Relaxed structures: Fm-3m Pt(100) on I4/m Zr5Te4(110)

8 cells of Pt(100) on 2 of Zr5Te4(110), with [001] along [001]; the film is strained by −1.7% and −2.9% in the plane and +3.5% along its normal. The learned potential PET-MAD placed the film on the substrate, for up to three pairs of terminations. DFT then relaxed up to 6 Å on each side of the interface, with the rest of the substrate held and the rest of the film rigid, and the same atoms of each slab alone.

The interface (Pt48Te16Zr20), relaxed in r2SCAN+rVV10:
84
Lattice="3.8696 0 0 0 15.2794 0 0 0 38.4" pbc="T T F"
Te 3.868 1.68 6.689
Te 1.934 9.32 6.689
Zr 3.867 7.187 7.044
Zr 1.933 14.827 7.044
Te 1.934 5.065 7.47
Te 3.869 12.704 7.47
Zr 1.936 2.435 8.773
Zr 0.001 10.075 8.773
Zr 1.934 7.628 9.293
Zr 3.869 15.268 9.293
Zr 0.002 5.177 9.697
Zr 1.937 12.817 9.697
Te 0 2.544 11.001
Te 1.935 10.184 11.001
Zr 1.935 0.447 11.711
Zr 0 8.086 11.711
Te 1.935 5.884 11.789
Te 0 13.523 11.789
Te 1.935 1.756 14.34
Te 0 9.396 14.34
Zr 1.935 7.193 14.418
Zr 0 14.833 14.418
Te 0.032 5.098 15.09
Te 1.901 12.739 15.091
Zr 1.99 10.104 16.449
Zr 3.816 2.465 16.458
Zr 1.863 0.012 16.901
Zr 0.073 7.649 16.899
Zr 2 5.15 17.263
Zr 3.801 12.789 17.263
Te 0.074 10.218 18.642
Te 1.871 2.583 18.663
Te 0.092 5.782 19.349
Te 1.836 13.412 19.35
Zr 3.614 0.5 19.604
Zr 2.199 8.162 19.634
Pt 2.924 2.563 21.452
Pt 2.809 10.204 21.494
Pt 0.941 4.465 21.648
Pt 1.059 0.698 21.74
Pt 2.785 6.429 21.694
Pt 0.802 8.335 21.728
Pt 0.924 12.104 21.653
Pt 2.954 14.076 21.691
Pt 0.949 2.614 23.661
Pt 2.863 4.469 23.685
Pt 0.912 6.394 23.727
Pt 0.913 10.249 23.67
Pt 2.871 12.115 23.69
Pt 0.954 14.037 23.728
Pt 2.915 0.711 23.752
Pt 2.819 8.346 23.753
Pt 0.95 0.692 25.737
Pt 2.872 2.596 25.735
Pt 0.933 4.491 25.716
Pt 2.862 6.407 25.732
Pt 0.916 8.329 25.74
Pt 2.862 10.235 25.736
Pt 0.932 12.133 25.718
Pt 2.873 14.05 25.735
Pt 2.867 0.683 27.755
Pt 0.932 2.593 27.755
Pt 2.867 4.503 27.755
Pt 0.932 6.413 27.755
Pt 2.867 8.322 27.755
Pt 0.932 10.232 27.755
Pt 2.867 12.142 27.755
Pt 0.932 14.052 27.755
Pt 0.93 0.682 29.784
Pt 2.865 2.592 29.784
Pt 0.93 4.502 29.784
Pt 2.865 6.412 29.784
Pt 0.93 8.322 29.784
Pt 2.865 10.232 29.784
Pt 0.93 12.142 29.784
Pt 2.865 14.052 29.784
Pt 2.863 0.682 31.763
Pt 0.929 2.592 31.763
Pt 2.863 4.502 31.763
Pt 0.929 6.412 31.763
Pt 2.863 8.322 31.763
Pt 0.929 10.232 31.763
Pt 2.863 12.142 31.763
Pt 0.929 14.052 31.763

The strained slab of Fm-3m Pt(100) alone (Pt48), relaxed in r2SCAN+rVV10:
48
Lattice="3.8696 0 0 0 15.2794 0 0 0 23.04" pbc="T T F"
Pt 0.936 0.676 6.503
Pt 2.871 2.586 6.503
Pt 0.936 4.496 6.503
Pt 2.871 6.406 6.503
Pt 0.936 8.316 6.503
Pt 2.871 10.226 6.503
Pt 0.936 12.136 6.503
Pt 2.871 14.046 6.503
Pt 2.871 0.676 8.483
Pt 0.936 2.586 8.483
Pt 2.871 4.496 8.483
Pt 0.936 6.406 8.483
Pt 2.871 8.316 8.483
Pt 0.936 10.226 8.484
Pt 2.871 12.136 8.484
Pt 0.936 14.046 8.483
Pt 0.937 0.676 10.498
Pt 2.872 2.586 10.498
Pt 0.937 4.496 10.498
Pt 2.872 6.406 10.498
Pt 0.937 8.316 10.498
Pt 2.872 10.226 10.498
Pt 0.937 12.136 10.498
Pt 2.872 14.046 10.498
Pt 2.872 0.676 12.529
Pt 0.937 2.586 12.529
Pt 2.872 4.496 12.529
Pt 0.937 6.406 12.529
Pt 2.872 8.316 12.529
Pt 0.937 10.226 12.529
Pt 2.872 12.136 12.529
Pt 0.937 14.045 12.529
Pt 0.935 0.675 14.557
Pt 2.87 2.585 14.557
Pt 0.935 4.495 14.557
Pt 2.87 6.405 14.557
Pt 0.935 8.315 14.557
Pt 2.87 10.225 14.557
Pt 0.935 12.135 14.557
Pt 2.87 14.045 14.557
Pt 2.868 0.675 16.537
Pt 0.934 2.585 16.537
Pt 2.868 4.495 16.537
Pt 0.934 6.405 16.537
Pt 2.868 8.315 16.537
Pt 0.934 10.225 16.537
Pt 2.868 12.135 16.537
Pt 0.934 14.045 16.537
